Relaxed crystal structures

Sr2RuTaO6 (C2/m), relaxed in r2SCAN:
{"group": "C2/m", "cell": {"a": 9.75, "b": 5.601, "c": 5.684, "beta": 125.83}, "sites": [["Sr", "4i", 0.252, 0, 0.7495], ["Ru", "2a", 0, 0, 0], ["Ta", "2d", 0, 0.5, 0.5], ["O", "4i", 0.2524, 0, 0.203], ["O", "8j", 0.0255, 0.2526, 0.2803]]}

Sr2RuTaO6 (P4/mmm), relaxed in r2SCAN:
{"group": "P4/mmm", "cell": {"a": 3.997, "c": 7.966}, "sites": [["Ru", "1a", 0, 0, 0], ["Ta", "1b", 0, 0, 0.5], ["Sr", "2h", 0.5, 0.5, 0.2222], ["O", "2f", 0, 0.5, 0], ["O", "2e", 0, 0.5, 0.5], ["O", "2g", 0, 0, 0.2563]]}

Sr2OsTaO6 (C2/m), relaxed in r2SCAN:
{"group": "C2/m", "cell": {"a": 9.775, "b": 5.604, "c": 5.7, "beta": 125.81}, "sites": [["Sr", "4i", 0.252, 0, 0.7499], ["Os", "2a", 0, 0, 0], ["Ta", "2d", 0, 0.5, 0.5], ["O", "4i", 0.2524, 0, 0.2045], ["O", "8j", 0.0246, 0.2521, 0.2797]]}
